Relaxed structures from a DFT study of these cases:
- Al on Ga's site with added H near the interface of amorphous SiO2 on amorphous InGaZnO4
- Al on Ga's site near the interface of amorphous SiO2 on amorphous InGaZnO4

They can include metastable forms and reference structures, such as a clean host or a free molecule. Learned potentials proposed many of the starting structures, and made any amorphous part.

A periodic cell (AlGa19In20O150Si35Zn20, charge +1, net moment 1 μB), relaxed in r2SCAN:
245
Lattice="11 0 0 0 11 0 0 0 26.3236" pbc="T T T"
O 6.886 4.539 0.005
Si 9.345 10.091 0.103
O 4.741 10.277 0.141
O 7.649 9.967 0.172
O 6.728 1.887 0.414
O 9.778 0.553 0.502
O 1.576 7.455 0.542
Zn 8.847 2.151 0.622
O 4.654 3.747 0.596
Zn 0.47 5.774 0.599
Ga 6.301 0.147 0.742
O 2.16 2.489 0.756
O 2.078 10.397 0.837
In 5.434 5.796 0.951
O 9.567 6.009 1.028
O 6.675 7.47 1.174
O 10.034 9.027 1.152
In 8.671 7.58 1.917
Ga 0.947 8.74 1.893
Zn 3.032 3.87 1.979
In 1.896 0.994 2.219
O 9.089 3.222 2.211
O 1.094 4.729 2.217
O 6.089 10.795 2.515
O 4.338 5.408 2.703
Zn 4.635 9.389 2.682
O 2.732 8.46 2.847
Ga 10.726 3.611 2.896
O 10.981 7.494 3.099
O 6.049 2.849 3.203
O 0.75 10.256 3.169
O 3.524 10.935 3.339
O 0.507 2.035 3.41
O 3.193 2.547 3.461
Zn 7.898 2.461 3.477
O 8.196 8.55 3.703
Ga 5.587 4.516 3.809
Zn 3.698 7 3.75
O 7.051 5.634 3.936
Zn 0.837 5.923 3.89
Zn 7.422 10.287 3.891
In 5.052 1.211 4.011
Ga 2.269 9.832 4.167
O 8.583 0.821 4.266
O 5.166 8.237 4.253
O 10.396 4.537 4.532
In 10.667 0.606 4.705
In 9.992 8.178 4.815
O 2.442 6.151 4.948
Zn 6.856 7.41 4.874
Ga 2.579 2.221 5.171
O 6.177 10.906 5.308
O 1.788 0.573 5.436
In 8.438 4.943 5.381
O 4.804 4.604 5.476
O 7.307 3.165 5.645
O 2.704 9.011 5.726
O 10.659 9.821 5.798
O 4.288 1.906 5.944
O 8.62 6.963 5.899
Zn 5.037 9.315 5.968
O 0.214 6.992 6.136
O 10.098 1.873 6.345
O 1.896 3.558 6.303
Ga 3.184 4.992 6.288
In 7.912 1.232 6.378
Zn 10.891 3.658 6.353
Ga 1.921 7.526 6.514
Ga 5.66 3.506 6.753
O 6.226 7.937 6.935
O 9.44 4.759 7.32
In 2.046 10.488 7.267
O 8.241 10.475 7.415
O 3.045 6.394 7.457
Ga 10.015 6.618 7.533
O 4.288 10.16 7.599
Ga 4.555 0.977 7.657
O 6.168 1.841 7.695
Zn 10.095 9.81 7.668
O 6.576 4.886 7.755
Ga 7.547 8.832 7.843
O 4.019 3.904 7.904
O 1.589 8.616 8.186
O 2.81 1.256 8.296
Zn 10.377 1.65 8.34
O 9.225 8.116 8.344
Ga 2.406 3.046 8.429
Zn 5.673 6.628 8.361
O 0.375 0.012 8.466
O 8.502 2.189 8.568
Ga 7.996 4.013 8.608
O 0.571 3.242 8.736
O 0.361 6.138 8.809
In 2.294 6.947 9.402
Ga 6.861 1.459 9.54
O 4.361 7.654 9.497
O 6.868 9.154 9.549
Ga 10.802 4.64 9.701
O 5.101 0.702 9.787
Zn 4.858 4.133 9.779
In 4.795 9.62 9.753
O 6.623 3.294 10.038
O 8.956 4.873 9.964
Zn 0.952 9.614 9.959
O 3.138 3.061 10.245
O 6.32 6.185 10.408
O 3.544 5.57 10.557
O 2.864 10.087 10.741
O 10.266 10.274 10.72
In 3.092 1.113 10.827
In 8.426 9.378 10.86
O 7.746 0.757 11.07
O 1.411 8.002 11.098
Ga 7.951 5.896 11.177
O 0.62 4.977 11.319
Ga 4.8 6.784 11.291
O 9.89 2.606 11.387
Ga 10.484 0.87 11.638
Zn 2.482 4.289 11.565
O 9.012 7.32 11.636
In 7.879 2.83 11.816
O 1.232 1.426 11.87
O 4.814 8.514 12.083
In 0.198 6.878 12.357
O 5.752 2.579 12.505
O 7.596 4.764 12.594
Zn 10.888 3.776 12.685
In 2.728 8.964 12.716
O 7.488 9.356 12.74
O 3.6 1.08 12.946
O 4.549 5.786 13.068
Zn 7.868 0.244 13.218
O 9.901 0.028 13.258
O 2.19 6.969 13.442
Si 5.076 1.418 13.48
O 2.401 4.27 13.457
Al 5.764 9.165 13.525
O 5.899 0.044 13.579
O 10.29 5.46 13.617
Zn 8.514 7.9 13.576
O 10.425 8.396 13.643
In 5.946 4.363 13.837
O 1.338 10.236 13.809
In 1.721 1.469 13.937
O 8.216 2.073 13.889
Si 3.088 5.681 13.904
Si 10.763 9.904 14.091
O 10.879 2.563 14.174
O 6.573 7.86 14.504
O 4.114 9.252 14.475
O 5.169 2.525 14.684
Si 9.422 2.495 14.914
Si 9.745 5.42 15.138
O 8.628 6.636 15.287
O 9.048 3.995 15.425
O 6.333 5.325 15.526
O 3.446 5.684 15.484
Si 6.988 6.76 15.635
O 10.254 10.045 15.625
O 2.372 1.862 15.779
O 10.969 5.647 16.147
Si 4.069 9.648 16.07
O 9.585 1.527 16.189
O 5.328 10.644 16.262
O 2.734 10.402 16.576
O 7.833 10.684 16.594
Si 9.42 10.985 16.647
O 4.389 3.705 16.991
Si 3.591 5.103 16.995
O 4.313 8.389 17.031
Si 2.511 0.949 17.085
O 6.723 7.318 17.123
Si 6.45 0.176 17.285
O 6.283 1.788 17.385
O 2.084 4.915 17.583
Si 0.559 5.46 17.631
Si 4.937 2.528 17.942
Si 5.296 7.445 17.899
O 1.209 1.048 18.03
O 3.769 1.407 18.016
O 4.464 6.063 17.978
O 9.965 10.729 18.136
O 0.54 6.942 18.287
O 10.607 4.472 18.493
O 6.317 10.556 18.772
Si 10.959 0.701 18.973
O 10.075 2.014 19.311
O 5.706 8.061 19.345
O 5.317 3.122 19.399
O 2.557 8.02 19.645
Si 1.087 7.338 19.742
Si 10.356 3.524 19.783
Si 5.783 9.586 19.94
O 0.46 10.997 20.326
O 3.123 4.098 20.433
O 4.253 9.904 20.376
O 0.097 8.389 20.47
O 1.216 5.997 20.627
O 0.678 3.456 20.703
Si 4.696 3.872 20.674
O 9.129 4.077 20.709
O 5.322 5.352 20.899
Si 3.275 8.742 20.915
Si 1.751 4.564 21.123
Si 0.585 9.713 21.285
O 6.651 9.759 21.285
O 4.03 7.596 21.788
O 2.112 9.461 21.776
O 4.936 3.001 22.015
Si 5.034 6.375 22.118
Si 8.818 3.948 22.293
O 7.518 3.03 22.544
O 6.479 6.97 22.487
O 10.721 9.936 22.607
O 1.931 4.683 22.718
Si 6.674 10.356 22.812
O 6.012 0.831 22.883
O 8.906 8.052 22.871
Si 6.08 2.429 23
O 10.149 3.399 23.028
O 8.55 5.404 23.023
O 8.246 10.601 23.148
Si 7.876 6.878 23.248
O 4.397 5.511 23.363
Si 9.405 9.516 23.4
Si 2.938 5.021 23.92
O 5.999 9.373 23.883
O 5.759 2.887 24.528
Si 10.571 3.415 24.597
O 2.385 6.311 24.75
O 0.736 2.324 24.847
O 2.975 3.659 24.816
O 7.62 6.922 24.863
O 9.75 9.494 24.973
O 2.848 9.057 25.107
O 2.99 0.89 25.169
O 10.913 4.906 25.193
O 9.135 3.154 25.349
Si 2.245 2.338 25.457
In 8.723 5.253 25.663
Si 2.774 7.542 25.73
In 6.203 8.435 25.658
Si 3.151 10.442 25.934
Si 5.948 3.204 26.101
O 4.33 7.259 26.21

A periodic cell (AlGa19In20O150Si35Zn20, charge +2), relaxed in r2SCAN:
245
Lattice="11 0 0 0 11 0 0 0 26.3236" pbc="T T T"
Si 9.322 10.083 0.117
O 4.73 10.263 0.148
O 7.631 9.957 0.185
O 6.727 1.882 0.424
O 9.753 0.546 0.535
O 1.565 7.455 0.531
Zn 8.835 2.153 0.635
O 4.655 3.741 0.593
Zn 0.459 5.774 0.584
Ga 6.289 0.144 0.736
O 2.171 2.488 0.749
O 2.066 10.387 0.832
In 5.419 5.789 0.921
O 9.548 6.004 1.008
O 6.632 7.48 1.18
O 10.013 9.025 1.172
In 8.629 7.568 1.887
Ga 0.947 8.737 1.872
Zn 3.035 3.863 1.969
In 1.905 0.993 2.206
O 9.072 3.219 2.227
O 1.089 4.725 2.203
O 6.088 10.792 2.514
O 4.336 5.408 2.693
Zn 4.643 9.376 2.654
O 2.761 8.451 2.831
Ga 10.724 3.612 2.885
O 0.012 7.486 3.088
O 6.039 2.849 3.196
O 0.756 10.237 3.169
O 3.531 10.928 3.329
O 0.486 2.02 3.369
O 3.178 2.538 3.459
Zn 7.887 2.484 3.515
Zn 3.711 6.991 3.743
O 8.194 8.547 3.685
Ga 5.585 4.521 3.795
O 7.049 5.638 3.943
Zn 0.858 5.913 3.869
Zn 7.435 10.286 3.865
In 5.053 1.207 4.002
Ga 2.286 9.816 4.144
O 8.584 0.822 4.274
O 5.177 8.235 4.268
O 10.405 4.532 4.527
In 10.681 0.599 4.675
In 10.005 8.179 4.777
Zn 6.87 7.412 4.883
O 2.451 6.151 4.951
Ga 2.589 2.214 5.181
O 6.205 10.892 5.294
O 1.778 0.568 5.429
In 8.443 4.944 5.387
O 4.804 4.585 5.465
O 7.337 3.151 5.608
O 2.685 9.013 5.72
O 10.575 9.842 5.791
O 4.292 1.882 5.936
O 8.629 6.969 5.87
Zn 5.057 9.312 5.966
O 0.218 7.021 6.123
O 10.139 1.858 6.346
O 1.908 3.557 6.307
Zn 10.909 3.667 6.335
Ga 3.198 4.984 6.296
In 7.936 1.221 6.374
Ga 1.935 7.51 6.49
Ga 5.675 3.507 6.743
O 6.249 7.937 6.941
O 9.478 4.773 7.31
In 2.051 10.489 7.258
O 3.061 6.403 7.451
Ga 10.028 6.634 7.516
O 8.184 10.521 7.544
O 6.18 1.831 7.638
O 4.3 10.142 7.572
Ga 4.554 0.965 7.668
O 6.617 4.904 7.693
Zn 10.058 9.829 7.652
O 4.044 3.91 7.913
Ga 7.542 8.826 7.899
O 1.602 8.641 8.202
O 2.796 1.25 8.261
Zn 10.398 1.67 8.346
O 9.243 8.129 8.316
Ga 2.435 3.039 8.448
Zn 5.669 6.601 8.357
O 0.349 0.003 8.485
O 8.539 2.216 8.495
Ga 7.999 4.026 8.609
O 0.595 3.245 8.764
O 0.386 6.161 8.786
Ga 6.878 1.434 9.43
In 2.308 6.958 9.398
O 4.379 7.623 9.503
O 6.868 9.043 9.617
O 5.098 0.684 9.709
Ga 10.797 4.676 9.658
Zn 4.892 4.128 9.833
In 4.8 9.595 9.758
O 8.962 4.904 9.947
O 6.669 3.263 9.955
Zn 0.953 9.615 9.953
O 3.182 3.047 10.251
O 6.255 6.039 10.435
O 3.47 5.577 10.585
O 2.869 10.098 10.735
O 10.338 10.298 10.804
O 7.734 0.661 10.906
In 3.156 1.115 10.913
In 8.412 9.504 10.908
O 1.385 8.016 11.086
Ga 7.917 5.842 11.212
O 0.546 4.97 11.328
Ga 4.777 6.735 11.332
O 9.806 2.519 11.393
Zn 2.386 4.265 11.521
O 8.933 7.316 11.663
Ga 10.59 0.878 11.773
In 7.783 2.687 11.809
O 1.284 1.578 11.92
O 4.815 8.493 12.082
O 5.754 2.467 12.374
In 0.171 6.9 12.365
Zn 10.616 3.828 12.614
O 7.618 4.65 12.597
In 2.724 8.953 12.734
O 7.524 9.422 12.82
O 3.612 1.079 13.01
O 4.562 5.691 13.067
O 9.893 0.019 13.321
O 2.434 4.158 13.449
O 2.201 6.871 13.374
Si 5.112 1.462 13.514
Al 5.744 9.172 13.53
O 5.909 0.043 13.617
Zn 7.896 0.184 13.602
O 10.251 5.488 13.632
Zn 8.494 7.879 13.584
O 10.393 8.387 13.669
O 1.348 10.181 13.727
In 1.896 1.991 13.947
In 5.952 4.208 13.877
Si 3.108 5.609 13.892
O 8.2 2.052 13.976
O 10.836 2.644 14.115
Si 10.814 9.887 14.115
O 6.569 7.812 14.419
O 4.127 9.228 14.48
O 5.116 2.486 14.749
Si 9.44 2.523 14.954
Si 9.727 5.442 15.166
O 8.601 6.646 15.313
O 9.037 4.013 15.463
O 6.315 5.307 15.501
O 3.407 5.636 15.476
Si 6.948 6.744 15.604
O 10.324 10.045 15.658
O 2.165 2.022 15.914
Si 4.06 9.688 16.061
O 9.692 1.546 16.202
O 10.962 5.679 16.152
O 5.373 10.604 16.264
O 2.738 10.516 16.46
O 7.876 10.752 16.492
Si 9.476 0.003 16.651
O 4.395 3.733 17.04
Si 3.565 5.102 17.009
O 6.633 7.378 17.046
Si 2.474 1.001 17.107
O 4.212 8.446 17.064
Si 6.493 0.183 17.259
O 6.301 1.787 17.387
O 2.059 4.917 17.594
Si 0.546 5.491 17.644
Si 4.955 2.529 17.941
Si 5.234 7.489 17.878
O 3.779 1.414 17.988
O 4.419 6.103 17.961
O 1.236 0.972 18.136
O 9.937 10.746 18.164
O 0.555 6.975 18.29
O 10.57 4.52 18.499
O 6.418 10.538 18.74
Si 10.927 0.707 19.025
O 10.062 2.048 19.294
O 5.708 8.073 19.317
O 5.338 3.093 19.412
O 2.585 8.067 19.628
Si 1.127 7.362 19.74
Si 10.333 3.556 19.779
Si 5.83 9.596 19.912
O 4.303 9.945 20.34
O 0.35 0.024 20.412
O 3.118 4.039 20.42
O 0.138 8.395 20.495
O 1.288 6.011 20.603
O 0.657 3.485 20.693
Si 4.696 3.856 20.669
O 9.114 4.101 20.723
O 5.282 5.356 20.877
Si 3.311 8.795 20.89
Si 1.764 4.561 21.103
Si 0.601 9.721 21.319
O 6.688 9.748 21.266
O 2.156 9.535 21.745
O 4.055 7.642 21.77
O 4.942 3.01 22.025
Si 5.025 6.391 22.093
Si 8.817 3.948 22.305
O 6.487 6.949 22.46
O 7.523 3.029 22.559
O 1.933 4.673 22.702
O 10.781 9.871 22.681
Si 6.706 10.352 22.789
O 6.036 0.823 22.861
O 8.909 8.035 22.887
Si 6.084 2.419 22.997
O 10.149 3.388 23.032
O 8.55 5.392 23.075
O 8.282 10.593 23.127
O 4.385 5.539 23.349
Si 7.864 6.874 23.253
Si 9.42 9.495 23.414
Si 2.935 5.023 23.902
O 6.027 9.373 23.865
O 5.757 2.859 24.531
Si 10.578 3.398 24.595
O 2.363 6.303 24.74
O 0.746 2.313 24.847
O 2.981 3.663 24.807
O 7.588 6.923 24.867
O 9.73 9.483 24.997
O 2.839 9.054 25.096
O 2.998 0.886 25.171
O 10.907 4.895 25.19
Si 2.258 2.34 25.448
O 9.149 3.135 25.364
In 8.715 5.246 25.624
In 6.179 8.436 25.64
Si 2.76 7.537 25.71
Si 3.142 10.434 25.927
Si 5.95 3.195 26.096
O 4.316 7.252 26.19
O 6.889 4.53 26.321

A periodic cell (AlGa19In20O150Si35Zn20), relaxed in HSE06:
245
Lattice="11 0 0 0 11 0 0 0 26.3236" pbc="T T T"
O 4.774 10.316 0.007
Si 9.318 10.073 0.092
O 7.628 9.96 0.178
O 9.758 0.546 0.403
O 6.722 1.893 0.415
O 1.565 7.49 0.53
Zn 8.851 2.149 0.594
O 4.654 3.756 0.564
Zn 0.442 5.802 0.599
Ga 6.283 0.152 0.722
O 2.179 2.5 0.727
O 2.156 10.453 0.82
In 5.401 5.794 0.922
O 9.535 6.047 0.999
O 6.658 7.449 1.117
O 10.003 9.042 1.168
In 8.626 7.601 1.879
Ga 0.941 8.713 1.927
Zn 3.005 3.871 1.987
In 1.918 1.004 2.204
O 9.06 3.217 2.185
O 1.057 4.728 2.198
O 6.055 10.771 2.482
O 4.33 5.401 2.683
Zn 4.623 9.38 2.748
Ga 10.698 3.601 2.871
O 2.729 8.46 2.855
O 10.983 7.479 3.097
O 0.757 10.248 3.127
O 6 2.828 3.202
O 0.446 1.995 3.311
O 3.13 2.527 3.447
O 3.518 10.932 3.361
Zn 7.864 2.488 3.473
O 8.174 8.547 3.659
Ga 5.558 4.5 3.808
Zn 3.671 6.985 3.765
O 7.022 5.601 3.935
Zn 0.812 5.898 3.912
Zn 7.419 10.297 3.86
In 5.043 1.193 4.027
O 8.561 0.837 4.248
Ga 2.244 9.848 4.172
O 5.149 8.205 4.282
O 10.368 4.515 4.505
In 10.644 0.614 4.658
In 9.962 8.162 4.782
Zn 6.85 7.389 4.863
O 2.427 6.128 4.952
Ga 2.564 2.196 5.181
O 6.172 10.88 5.274
O 1.743 0.552 5.404
In 8.423 4.937 5.383
O 4.768 4.568 5.471
O 7.307 3.164 5.603
O 2.634 9.008 5.723
O 10.554 9.837 5.726
O 8.603 6.95 5.83
O 4.258 1.869 5.911
Zn 5.07 9.307 5.99
O 0.2 7.013 6.111
O 10.117 1.857 6.313
O 1.875 3.554 6.262
Zn 10.882 3.65 6.341
Ga 3.158 4.97 6.303
In 7.939 1.252 6.365
Ga 1.901 7.522 6.533
Ga 5.657 3.521 6.756
O 6.243 7.944 6.976
O 9.46 4.784 7.292
In 2.006 10.481 7.263
O 3.007 6.375 7.462
Ga 10.025 6.622 7.513
O 8.184 10.512 7.458
O 6.137 1.834 7.61
Zn 10.05 9.826 7.606
O 4.257 10.147 7.573
Ga 4.51 0.969 7.653
O 6.597 4.904 7.698
O 3.999 3.883 7.912
Ga 7.541 8.848 7.897
O 2.749 1.255 8.184
O 1.601 8.617 8.196
Zn 10.371 1.652 8.347
O 9.23 8.122 8.261
Zn 5.716 6.628 8.414
O 8.493 2.221 8.453
Ga 2.403 3.012 8.473
O 0.325 10.977 8.461
Ga 7.974 4.02 8.613
O 0.57 3.252 8.746
O 0.376 6.16 8.79
Ga 6.815 1.474 9.406
In 2.307 6.964 9.415
O 4.367 7.64 9.528
O 6.856 9.109 9.601
O 5.035 0.711 9.678
Ga 10.794 4.678 9.662
In 4.766 9.62 9.715
Zn 4.839 4.085 9.836
O 6.631 3.291 9.941
O 8.961 4.878 9.935
Zn 0.927 9.627 10
O 3.127 3.007 10.265
O 6.308 6.12 10.443
O 3.512 5.556 10.578
O 7.671 0.699 10.836
O 2.884 10.106 10.768
In 8.343 9.662 10.919
O 10.302 10.319 10.857
In 3.164 1.109 11.016
O 1.403 7.985 11.105
Ga 7.944 5.814 11.23
O 0.547 4.96 11.328
Ga 4.802 6.735 11.336
O 9.781 2.48 11.444
Zn 2.385 4.282 11.531
O 8.985 7.25 11.689
In 7.754 2.626 11.817
Ga 10.59 0.865 11.855
O 1.289 1.553 11.998
O 4.811 8.468 12.12
O 5.742 2.447 12.365
In 0.147 6.896 12.36
Zn 10.584 3.816 12.614
O 7.612 4.6 12.58
In 2.736 8.903 12.745
O 7.523 9.435 12.81
O 3.618 1.123 13.084
O 4.584 5.675 13.075
O 9.929 0.004 13.416
O 2.219 6.847 13.386
O 2.469 4.154 13.463
Zn 8.503 7.886 13.542
Al 5.767 9.178 13.533
O 5.909 0.049 13.645
Si 5.141 1.485 13.553
Zn 7.903 0.153 13.749
O 10.267 5.473 13.652
O 10.404 8.359 13.712
O 1.38 10.096 13.762
In 5.973 4.18 13.893
Si 3.138 5.604 13.897
In 1.916 2.044 14
O 8.235 2.047 14.008
O 10.864 2.662 14.148
Si 10.847 9.848 14.155
O 6.605 7.843 14.457
O 4.155 9.219 14.499
O 5.176 2.483 14.795
Si 9.471 2.52 14.971
Si 9.742 5.435 15.177
O 8.624 6.63 15.34
O 9.076 4.004 15.51
O 6.328 5.326 15.485
O 3.423 5.629 15.486
Si 6.98 6.748 15.603
O 10.375 10.01 15.714
O 2.119 1.984 15.97
Si 4.099 9.681 16.064
O 9.735 1.534 16.218
O 10.985 5.688 16.157
O 5.404 10.601 16.29
O 2.78 10.495 16.49
O 7.91 10.767 16.488
Si 9.517 10.996 16.66
Si 3.589 5.111 17.014
Si 2.492 0.971 17.131
O 4.392 3.733 17.073
O 6.681 7.354 17.068
O 4.265 8.443 17.073
Si 6.526 0.188 17.263
O 6.325 1.785 17.422
O 2.083 4.953 17.613
Si 0.566 5.508 17.639
Si 4.964 2.519 17.944
Si 5.28 7.481 17.873
O 3.8 1.402 18.002
O 4.448 6.108 17.966
O 1.294 0.881 18.212
O 9.941 10.746 18.187
O 0.557 6.992 18.292
O 10.598 4.537 18.503
O 6.475 10.529 18.739
Si 10.947 0.686 19.046
O 10.118 2.053 19.277
O 5.742 8.071 19.318
O 5.342 3.081 19.422
O 2.594 8.105 19.602
Si 1.154 7.375 19.726
Si 10.354 3.56 19.764
Si 5.869 9.593 19.898
O 4.343 9.949 20.326
O 0.292 0.018 20.465
O 3.121 3.991 20.466
O 0.169 8.386 20.51
O 1.357 6.023 20.571
O 0.655 3.517 20.706
Si 4.703 3.832 20.679
O 9.111 4.072 20.689
O 5.263 5.343 20.872
Si 3.333 8.815 20.861
Si 1.776 4.573 21.109
O 6.722 9.76 21.25
Si 0.618 9.712 21.337
O 4.054 7.647 21.736
O 2.188 9.568 21.715
O 4.977 2.989 22.028
Si 5.014 6.394 22.071
Si 8.825 3.947 22.274
O 6.477 6.945 22.426
O 7.55 3.01 22.544
O 1.915 4.73 22.703
O 10.835 9.803 22.724
O 8.902 8.024 22.836
Si 6.762 10.348 22.773
O 6.083 0.812 22.878
Si 6.118 2.409 23.002
O 10.159 3.418 23.014
O 8.54 5.398 22.988
O 8.342 10.589 23.08
Si 7.859 6.864 23.21
O 4.367 5.562 23.33
Si 9.437 9.457 23.403
O 6.112 9.346 23.835
Si 2.921 5.064 23.903
O 5.786 2.867 24.523
Si 10.568 3.453 24.583
O 2.372 6.347 24.741
O 0.736 2.371 24.839
O 2.969 3.699 24.79
O 7.591 6.902 24.818
O 9.686 9.402 24.988
O 2.981 0.926 25.109
O 2.836 9.087 25.083
O 10.89 4.944 25.176
O 9.138 3.186 25.336
Si 2.249 2.371 25.433
In 6.199 8.442 25.628
In 8.703 5.27 25.65
Si 2.76 7.581 25.718
Si 3.17 10.485 25.885
Si 5.954 3.208 26.092
O 4.313 7.282 26.194
O 6.877 4.548 26.315

A periodic cell (AlGa19In20O150Si35Zn20, charge -1, net moment 1 μB), relaxed in HSE06:
245
Lattice="11 0 0 0 11 0 0 0 26.3236" pbc="T T T"
Si 9.313 10.068 0.089
O 7.624 9.975 0.16
O 9.766 0.543 0.367
O 6.728 1.9 0.402
O 1.558 7.502 0.519
Zn 8.856 2.142 0.59
O 4.647 3.752 0.557
Zn 0.453 5.804 0.597
Ga 6.28 0.163 0.719
O 2.167 2.51 0.72
O 2.163 10.474 0.81
In 5.397 5.802 0.936
O 9.553 6.041 1.012
O 6.677 7.444 1.109
O 9.991 9.042 1.171
In 8.637 7.583 1.92
Ga 0.925 8.71 1.939
Zn 2.997 3.881 1.991
In 1.919 1.01 2.206
O 9.059 3.223 2.169
O 1.06 4.736 2.194
O 6.053 10.779 2.476
O 4.314 5.402 2.683
Zn 4.621 9.38 2.745
Ga 10.695 3.608 2.864
O 2.705 8.461 2.852
O 10.959 7.482 3.103
O 0.749 10.255 3.123
O 5.999 2.844 3.193
O 0.441 2.001 3.304
O 3.128 2.529 3.442
O 3.517 10.932 3.357
Zn 7.864 2.497 3.467
O 8.166 8.549 3.687
Ga 5.558 4.514 3.808
Zn 3.662 6.991 3.761
O 7.022 5.62 3.933
Zn 0.804 5.905 3.917
Zn 7.414 10.303 3.859
In 5.042 1.204 4.021
O 8.562 0.843 4.236
Ga 2.239 9.853 4.169
O 5.137 8.211 4.276
O 10.369 4.519 4.502
In 10.639 0.618 4.656
In 9.957 8.173 4.806
Zn 6.84 7.396 4.881
O 2.42 6.138 4.956
Ga 2.558 2.206 5.177
O 6.171 10.894 5.275
O 1.74 0.562 5.398
In 8.424 4.942 5.379
O 4.765 4.578 5.472
O 7.298 3.169 5.609
O 2.631 9.016 5.724
O 10.575 9.845 5.746
O 4.253 1.879 5.91
O 8.606 6.951 5.866
Zn 5.059 9.317 5.978
O 0.198 7.015 6.124
O 10.109 1.859 6.315
O 1.871 3.558 6.269
Zn 10.875 3.651 6.334
Ga 3.153 4.976 6.302
In 7.925 1.247 6.355
Ga 1.902 7.527 6.533
Ga 5.656 3.525 6.753
O 6.229 7.943 6.963
O 9.455 4.778 7.306
In 1.989 10.489 7.256
O 3.01 6.38 7.465
Ga 10.008 6.627 7.518
O 8.174 10.514 7.466
Ga 4.502 0.975 7.643
O 6.13 1.834 7.617
Zn 10.039 9.835 7.619
O 4.252 10.152 7.57
O 6.587 4.903 7.713
O 3.996 3.886 7.916
Ga 7.534 8.841 7.885
O 2.747 1.254 8.194
O 1.609 8.623 8.207
Zn 10.367 1.657 8.342
O 9.223 8.129 8.288
Zn 5.698 6.623 8.397
O 8.486 2.215 8.462
Ga 2.4 3.015 8.475
O 0.321 10.983 8.474
Ga 7.978 4.019 8.607
O 0.569 3.249 8.759
O 0.364 6.17 8.803
Ga 6.816 1.466 9.405
In 2.304 6.958 9.416
O 4.365 7.634 9.533
O 6.841 9.101 9.589
O 5.034 0.71 9.69
Ga 10.791 4.678 9.661
In 4.756 9.62 9.689
Zn 4.842 4.089 9.826
O 6.631 3.285 9.95
O 8.958 4.858 9.953
Zn 0.933 9.62 9.99
O 3.131 3.007 10.271
O 6.308 6.113 10.454
O 3.51 5.556 10.59
O 7.673 0.692 10.848
O 2.887 10.099 10.778
In 8.345 9.646 10.883
O 10.307 10.298 10.867
In 3.177 1.104 11.009
O 1.404 7.981 11.115
Ga 7.943 5.808 11.232
O 0.546 4.953 11.333
Ga 4.803 6.735 11.332
O 9.787 2.467 11.454
Zn 2.384 4.277 11.532
O 8.993 7.238 11.693
Ga 10.598 0.851 11.845
In 7.758 2.639 11.797
O 1.296 1.54 12.002
O 4.809 8.454 12.136
O 5.754 2.447 12.381
In 0.144 6.888 12.356
Zn 10.59 3.804 12.615
O 7.618 4.6 12.593
In 2.735 8.897 12.732
O 7.52 9.426 12.784
O 3.627 1.119 13.088
O 4.585 5.666 13.086
O 9.942 0 13.42
O 2.217 6.841 13.397
O 2.468 4.148 13.47
Zn 8.505 7.891 13.53
Al 5.773 9.174 13.527
Si 5.148 1.481 13.561
O 5.918 0.044 13.651
Zn 7.913 0.16 13.666
O 10.269 5.462 13.655
O 10.403 8.35 13.721
O 1.388 10.081 13.78
In 5.974 4.174 13.891
Si 3.138 5.599 13.9
In 1.921 2.036 13.995
O 8.24 2.041 14.008
O 10.872 2.659 14.161
Si 10.851 9.838 14.159
O 6.625 7.848 14.463
O 4.168 9.216 14.507
O 5.179 2.476 14.807
Si 9.473 2.509 14.971
Si 9.745 5.422 15.177
O 8.634 6.618 15.355
O 9.079 3.992 15.518
O 6.327 5.328 15.485
O 3.42 5.628 15.493
Si 6.991 6.744 15.604
O 10.375 10 15.719
O 2.126 1.979 15.97
Si 4.11 9.682 16.065
O 9.733 1.523 16.223
O 10.996 5.671 16.154
O 5.407 10.612 16.3
O 2.788 10.49 16.496
O 7.916 10.749 16.528
Si 9.521 10.985 16.665
Si 3.595 5.114 17.017
Si 2.503 0.969 17.13
O 4.399 3.736 17.078
O 6.692 7.348 17.072
O 4.279 8.448 17.08
Si 6.531 0.19 17.274
O 6.338 1.79 17.429
O 2.091 4.956 17.625
Si 0.571 5.503 17.636
Si 4.973 2.521 17.943
Si 5.292 7.481 17.874
O 3.811 1.402 18.001
O 4.454 6.11 17.97
O 1.313 0.88 18.22
O 9.965 10.734 18.189
O 0.55 6.99 18.285
O 10.605 4.532 18.502
O 6.459 10.542 18.755
Si 10.964 0.679 19.045
O 10.132 2.045 19.272
O 5.753 8.07 19.32
O 5.344 3.081 19.423
O 2.588 8.101 19.597
Si 1.145 7.375 19.72
Si 10.362 3.552 19.761
Si 5.868 9.591 19.906
O 4.34 9.937 20.334
O 0.308 0.018 20.469
O 3.126 4.011 20.461
O 0.163 8.389 20.502
O 1.34 6.023 20.566
O 0.663 3.514 20.704
Si 4.706 3.83 20.681
O 9.11 4.053 20.674
O 5.284 5.332 20.881
Si 3.329 8.801 20.861
Si 1.777 4.579 21.108
Si 0.618 9.707 21.34
O 6.724 9.759 21.253
O 4.047 7.626 21.725
O 2.185 9.55 21.719
O 4.965 2.975 22.024
Si 5.02 6.386 22.076
Si 8.819 3.943 22.262
O 6.473 6.955 22.431
O 7.538 3.011 22.529
O 1.917 4.741 22.698
O 10.833 9.8 22.724
O 8.901 8.027 22.818
Si 6.765 10.345 22.779
O 6.085 0.809 22.877
O 8.537 5.403 22.942
Si 6.112 2.406 23.002
O 10.149 3.417 23.005
O 8.347 10.59 23.078
Si 7.865 6.862 23.202
O 4.37 5.555 23.329
Si 9.435 9.452 23.405
O 6.118 9.339 23.834
Si 2.918 5.075 23.905
O 5.779 2.869 24.517
Si 10.562 3.463 24.576
O 2.373 6.369 24.724
O 0.734 2.382 24.822
O 2.961 3.713 24.788
O 7.61 6.896 24.808
O 9.681 9.383 24.986
O 2.977 0.941 25.091
O 2.834 9.102 25.075
O 10.888 4.955 25.16
O 9.137 3.193 25.332
Si 2.242 2.381 25.43
In 6.207 8.444 25.637
In 8.702 5.273 25.679
Si 2.759 7.597 25.715
Si 3.172 10.503 25.876
Si 5.949 3.212 26.09
O 4.31 7.292 26.189
O 6.866 4.557 26.299
O 4.777 10.338 26.306
